Relaxed structures from a DFT study of B on C's site next to O on C's site in SiC (P63mc)

They can include metastable forms and reference structures, such as a clean host or a free molecule. Learned potentials proposed many of the starting structures, and made any amorphous part.

A periodic cell (BC198OSi200, charge -1), relaxed in r2SCAN:
400
Lattice="15.3894 0 0 -7.6947 13.3276 0 0 0 20.1543" pbc="T T T"
Si 0.009 0.004 0.004
Si 3.097 0.027 0.008
Si -1.529 2.668 0.004
Si 1.553 2.665 0.022
Si -0.004 5.335 0.005
Si 3.093 5.326 0.028
Si 9.226 5.33 0.003
Si 12.308 5.334 0.001
Si -1.543 7.998 0
Si 1.543 7.986 0.004
Si 4.616 7.982 0.008
Si 7.69 7.984 0.008
Si 10.767 7.998 0.002
Si -6.151 10.67 0.005
Si -3.077 10.667 -0.001
Si 3.084 10.653 0.002
Si 6.16 10.656 0.003
Si 4.627 13.325 0.002
O 5.112 2.298 1.447
C 0.007 0.013 1.893
C 3.122 0.127 1.905
C 7.787 2.624 1.869
C 1.473 2.702 1.898
C 10.796 2.663 1.887
C 13.839 2.672 1.892
B 6.044 5.204 1.914
C 9.238 5.323 1.89
C 12.298 5.337 1.889
C -0.05 5.353 1.892
C 2.979 5.372 1.904
C -1.556 8.011 1.889
C 1.523 8.005 1.892
C 4.595 8.011 1.895
C 7.685 7.998 1.894
C 10.761 8.005 1.891
C 0.01 10.643 1.885
C -6.145 10.696 1.893
C -3.084 10.685 1.888
C 3.082 10.66 1.89
C 6.159 10.664 1.891
C -1.484 13.262 1.873
C 1.567 13.306 1.886
C 4.63 13.325 1.891
Si 6.304 1.695 2.434
Si -0.018 1.788 2.525
Si 9.28 1.755 2.513
Si 12.318 1.777 2.519
Si 7.687 4.409 2.523
Si 10.765 4.445 2.517
Si -1.563 4.451 2.521
Si 1.477 4.476 2.524
Si -3.092 7.115 2.518
Si -0.019 7.123 2.52
Si 3.06 7.12 2.528
Si 6.118 7.067 2.527
Si 9.217 7.101 2.517
Si -4.62 9.786 2.517
Si -1.546 9.786 2.517
Si 1.542 9.768 2.518
Si 4.617 9.769 2.519
Si 7.699 9.777 2.519
Si 0.033 12.405 2.515
Si 3.095 12.428 2.518
Si 6.168 12.438 2.52
Si -6.124 12.497 2.52
Si -3.071 12.475 2.516
Si 3.058 1.998 2.616
Si 4.393 4.362 2.635
C 6.126 1.797 4.339
C -0.015 1.784 4.423
C 9.233 1.772 4.412
C 12.306 1.777 4.417
C -1.553 4.448 4.42
C 7.699 4.435 4.437
C 10.766 4.443 4.416
C 1.515 4.453 4.427
C -3.087 7.113 4.416
C -0.012 7.117 4.419
C 3.064 7.118 4.428
C 6.146 7.123 4.439
C 9.225 7.108 4.417
C -4.621 9.78 4.414
C -1.545 9.782 4.414
C 1.534 9.779 4.417
C 4.614 9.777 4.418
C 7.694 9.779 4.416
C -6.157 12.45 4.418
C 0 12.443 4.412
C 3.08 12.438 4.416
C 6.157 12.441 4.417
C -3.087 12.451 4.414
C 3.042 1.783 4.487
C 4.569 4.463 4.515
Si -0.003 0.007 5.039
Si 6.146 0.014 5.014
Si 9.235 0 5.036
Si 12.312 0.001 5.037
Si 7.685 2.671 5.019
Si 10.766 2.667 5.036
Si 13.839 2.671 5.042
Si -0.017 5.34 5.045
Si 6.143 5.337 5.034
Si 9.224 5.328 5.04
Si 12.299 5.335 5.038
Si -1.549 8.004 5.037
Si 1.53 8.003 5.043
Si 4.612 7.999 5.045
Si 7.684 7.999 5.038
Si 10.761 8 5.035
Si -6.16 10.669 5.033
Si -3.085 10.672 5.034
Si -0.004 10.667 5.037
Si 3.077 10.662 5.038
Si 6.154 10.663 5.036
Si 3.066 0.008 5.052
Si 1.513 2.679 5.064
Si 4.591 2.681 5.05
Si 3.048 5.347 5.075
C -0.003 0.004 6.931
C 3.075 0 6.941
C 6.152 0.01 6.912
C 9.232 0 6.927
C 12.31 0.002 6.929
C 1.525 2.675 6.949
C 4.618 2.662 6.943
C 7.685 2.659 6.918
C 10.768 2.667 6.927
C 13.843 2.671 6.933
C -0.013 5.339 6.937
C 6.153 5.334 6.937
C 9.23 5.335 6.933
C 12.303 5.336 6.93
C -1.547 8.002 6.929
C 1.529 8.002 6.935
C 4.608 8 6.938
C 7.692 8.001 6.933
C 10.767 8.001 6.928
C -6.159 10.667 6.927
C -3.083 10.668 6.926
C -0.005 10.666 6.927
C 3.074 10.663 6.93
C 6.153 10.664 6.929
C 3.056 5.342 6.958
Si 9.225 3.555 7.55
Si -1.543 11.558 7.548
Si 1.535 0.893 7.563
Si 4.614 0.89 7.561
Si 7.691 0.89 7.551
Si 10.77 0.89 7.555
Si 13.847 0.892 7.559
Si -0.011 3.562 7.569
Si 3.073 3.559 7.565
Si 6.153 3.557 7.558
Si 12.304 3.558 7.559
Si -1.549 6.225 7.561
Si 1.525 6.227 7.573
Si 4.612 6.221 7.563
Si 7.689 6.222 7.559
Si 10.765 6.224 7.559
Si -3.085 8.89 7.556
Si -0.007 8.89 7.559
Si 3.072 8.887 7.562
Si 6.151 8.886 7.559
Si 9.228 8.889 7.557
Si -4.621 11.553 7.561
Si 1.536 11.552 7.556
Si 4.614 11.552 7.557
Si 7.692 11.553 7.557
C 7.693 0.888 9.449
C 9.23 3.554 9.449
C -1.541 11.554 9.448
C 1.536 0.89 9.459
C 4.616 0.887 9.457
C 10.772 0.889 9.452
C 13.849 0.891 9.456
C -0.006 3.559 9.463
C 3.076 3.555 9.461
C 6.156 3.555 9.456
C 12.308 3.557 9.455
C -1.544 6.223 9.457
C 1.53 6.224 9.466
C 4.614 6.221 9.46
C 7.693 6.222 9.457
C 10.77 6.222 9.455
C -3.081 8.888 9.453
C -0.005 8.887 9.456
C 3.073 8.886 9.458
C 6.153 8.887 9.456
C 9.232 8.888 9.454
C -4.62 11.55 9.456
C 1.537 11.551 9.452
C 4.615 11.552 9.454
C 7.693 11.553 9.455
Si -0.002 0.002 10.078
Si 3.076 0 10.077
Si 6.155 0 10.074
Si 9.233 0 10.072
Si 12.31 0.001 10.076
Si 1.536 2.668 10.079
Si 4.617 2.666 10.076
Si 7.693 2.665 10.073
Si 10.77 2.667 10.073
Si 13.847 2.668 10.08
Si -0.006 5.335 10.084
Si 3.074 5.333 10.079
Si 6.154 5.332 10.076
Si 9.231 5.332 10.074
Si 12.308 5.334 10.078
Si -4.619 7.999 10.076
Si -1.543 7.999 10.078
Si 1.534 7.999 10.082
Si 4.614 7.998 10.078
Si 7.693 7.998 10.076
Si -3.08 10.664 10.074
Si -0.003 10.664 10.073
Si 3.076 10.663 10.076
Si 6.154 10.663 10.077
Si 9.232 10.663 10.077
C -0.001 0.001 11.967
C 3.077 -0.001 11.965
C 12.313 0 11.965
C -1.539 2.665 11.969
C 1.538 2.666 11.968
C 4.617 2.664 11.964
C 7.697 2.664 11.961
C 10.775 2.665 11.962
C -3.078 5.331 11.967
C -0.002 5.332 11.972
C 3.076 5.331 11.968
C 6.156 5.331 11.964
C 9.235 5.33 11.963
C -4.617 7.997 11.966
C -1.54 7.997 11.967
C 1.538 7.997 11.97
C 4.616 7.997 11.967
C 7.695 7.998 11.965
C -6.156 10.662 11.965
C -3.077 10.661 11.964
C 0 10.661 11.963
C 3.078 10.662 11.966
C 6.156 10.662 11.966
C -1.537 13.325 11.962
C 1.542 13.326 11.96
Si 0.002 1.777 12.6
Si 3.078 1.777 12.594
Si 6.158 1.775 12.59
Si 9.238 1.774 12.589
Si 12.313 1.776 12.596
Si -1.54 4.442 12.6
Si 1.538 4.442 12.6
Si 4.617 4.442 12.594
Si 7.696 4.442 12.591
Si 10.773 4.442 12.595
Si -3.079 7.108 12.597
Si -0.001 7.108 12.6
Si 3.078 7.106 12.599
Si 6.156 7.109 12.594
Si 9.234 7.108 12.595
Si -4.617 9.774 12.596
Si -1.539 9.774 12.596
Si 1.54 9.773 12.597
Si 4.618 9.773 12.597
Si 7.695 9.773 12.597
Si -6.157 12.438 12.595
Si -3.077 12.438 12.592
Si 0.004 12.437 12.59
Si 3.08 12.438 12.594
Si 6.157 12.439 12.598
C 0.006 1.777 14.497
C 3.079 1.774 14.487
C 6.162 1.773 14.482
C 9.244 1.771 14.48
C 12.318 1.774 14.491
C -1.537 4.441 14.494
C 1.54 4.44 14.494
C 4.619 4.44 14.486
C 7.699 4.44 14.483
C 10.776 4.44 14.489
C -3.077 7.107 14.492
C 0.001 7.107 14.494
C 3.081 7.103 14.495
C 6.159 7.11 14.485
C 9.236 7.107 14.489
C -4.615 9.773 14.491
C -1.537 9.772 14.491
C 1.544 9.769 14.491
C 4.621 9.772 14.49
C 7.697 9.773 14.491
C -6.156 12.436 14.487
C -3.075 12.436 14.485
C 0.009 12.433 14.482
C 3.085 12.435 14.489
C 6.16 12.438 14.493
Si -1.534 2.664 15.118
Si 1.546 2.665 15.121
Si 4.621 2.662 15.104
Si 7.707 2.66 15.098
Si 10.779 2.662 15.112
Si -3.077 5.33 15.116
Si 0.002 5.329 15.119
Si 3.081 5.323 15.119
Si 6.16 5.333 15.105
Si 9.236 5.329 15.111
Si -4.617 7.995 15.117
Si -1.538 7.995 15.117
Si 1.543 7.992 15.118
Si 4.621 7.995 15.115
Si 7.697 7.996 15.115
Si -6.154 10.661 15.117
Si -3.077 10.661 15.114
Si 0.006 10.658 15.112
Si 3.083 10.659 15.115
Si 6.159 10.66 15.118
Si -7.691 13.326 15.118
Si -4.618 13.323 15.104
Si -1.529 13.321 15.1
Si 1.547 13.323 15.109
Si 4.622 13.325 15.116
C 0.007 -0.001 17.006
C -1.53 2.664 17.006
C 1.553 2.666 17.016
C 4.63 2.653 16.987
C 7.719 2.655 16.974
C 10.785 2.661 16.998
C -3.076 5.33 17.003
C 0.002 5.329 17.006
C 3.081 5.317 17.008
C 6.16 5.334 16.982
C 9.239 5.329 16.995
C -4.616 7.996 17.004
C -1.538 7.995 17.004
C 1.544 7.988 17.005
C 4.621 7.994 16.998
C 7.697 7.996 17
C -6.152 10.661 17.007
C -3.076 10.66 17.002
C 0.009 10.653 16.998
C 3.085 10.657 17.003
C 6.161 10.659 17.006
C -4.619 13.32 16.985
C -1.521 13.312 16.98
C 1.551 13.32 16.997
C 4.625 13.324 17.004
Si 1.547 0.887 17.639
Si 4.628 0.859 17.589
Si 7.707 0.882 17.62
Si 10.782 0.885 17.633
Si 13.858 0.888 17.638
Si 0.009 3.554 17.642
Si 6.186 3.551 17.584
Si 9.247 3.552 17.625
Si 12.32 3.553 17.635
Si -1.538 6.218 17.637
Si 1.544 6.211 17.643
Si 4.617 6.216 17.632
Si 7.698 6.218 17.633
Si 10.772 6.218 17.637
Si -3.078 8.884 17.637
Si 0.005 8.877 17.635
Si 3.083 8.878 17.638
Si 6.158 8.88 17.639
Si 9.233 8.884 17.64
Si -1.53 11.539 17.626
Si 1.547 11.544 17.632
Si 4.623 11.547 17.637
Si 7.699 11.549 17.64
Si -4.614 11.553 17.639
Si 3.101 3.542 17.651
C 6.213 3.54 19.438
C 4.64 0.835 19.454
C 1.548 0.894 19.534
C 7.713 0.875 19.516
C 10.784 0.885 19.528
C 13.859 0.89 19.533
C 0.015 3.557 19.535
C 9.259 3.553 19.517
C 12.324 3.556 19.528
C -1.542 6.222 19.529
C 1.543 6.204 19.534
C 4.606 6.217 19.507
C 7.696 6.216 19.516
C 10.77 6.221 19.53
C -3.082 8.888 19.531
C 0.004 8.873 19.528
C 3.079 8.879 19.531
C 6.155 8.881 19.533
C 9.23 8.889 19.535
C -1.525 11.528 19.517
C 1.547 11.541 19.526
C 4.622 11.547 19.531
C -4.613 11.565 19.539
C 7.698 11.554 19.533
C 3.142 3.519 19.586
Si 4.744 2.595 20.006
Si 7.729 2.66 20.133
Si 6.143 5.302 20.145
Si -1.516 13.298 20.131
Si 10.788 2.665 20.152
Si 0.01 10.647 20.15
Si 1.554 13.317 20.151
